Relaxed crystal structures

Tl2VF5 (P4/mmm), relaxed in r2SCAN+U:
{"group": "P4/mmm", "cell": {"a": 6.164, "c": 3.989}, "sites": [["Tl", "2e", 0, 0.5, 0.5], ["V", "1a", 0, 0, 0], ["F", "1b", 0, 0, 0.5], ["F", "4j", 0.2194, 0.2194, 0]]}

LiV2F6 (P312), relaxed in r2SCAN+U:
{"group": "P312", "cell": {"a": 5.027, "c": 4.507}, "sites": [["V", "1a", 0, 0, 0], ["Li", "1d", "1/3", "2/3", 0.5], ["V", "1f", "2/3", "1/3", 0.5], ["F", "6l", 0.3426, 0.0062, 0.2614]]}

Mn2VF6 (P312), relaxed in r2SCAN+U:
{"group": "P312", "cell": {"a": 5.342, "c": 4.61}, "sites": [["Mn", "1a", 0, 0, 0], ["Mn", "1d", "1/3", "2/3", 0.5], ["V", "1f", "2/3", "1/3", 0.5], ["F", "6l", 0.3349, 0.0046, 0.2577]]}

MnVF4 (P2), relaxed in r2SCAN+U:
{"group": "P2", "cell": {"a": 5.296, "b": 9.22, "c": 4.645, "beta": 89.78}, "sites": [["Mn", "1b", 0, 0.957, 0.5], ["Mn", "1d", 0.5, 0.1458, 0.5], ["Mn", "1d", 0.5, 0.487, 0.5], ["V", "1a", 0, 0.2961, 0], ["V", "1a", 0, 0.6338, 0], ["V", "1c", 0.5, 0.8147, 0], ["F", "2e", 0.3368, -0.0278, 0.2613], ["F", "2e", 0.8371, 0.1325, 0.2556], ["F", "2e", 0.3239, 0.3116, 0.2652], ["F", "2e", 0.8297, 0.4681, 0.233], ["F", "2e", 0.3317, 0.647, 0.2405], ["F", "2e", 0.8318, 0.8005, 0.2353]]}

RbV2F6 (Imma), relaxed in r2SCAN+U:
{"group": "Imma", "cell": {"a": 7.335, "b": 7.446, "c": 10.359}, "sites": [["V", "4a", 0, 0, 0], ["V", "4d", 0.25, 0.25, 0.75], ["Rb", "4e", 0, 0.25, 0.3678], ["F", "4e", 0, 0.25, 0.0695], ["F", "4e", 0, 0.25, 0.6715], ["F", "16j", 0.1908, 0.0477, 0.8725]]}
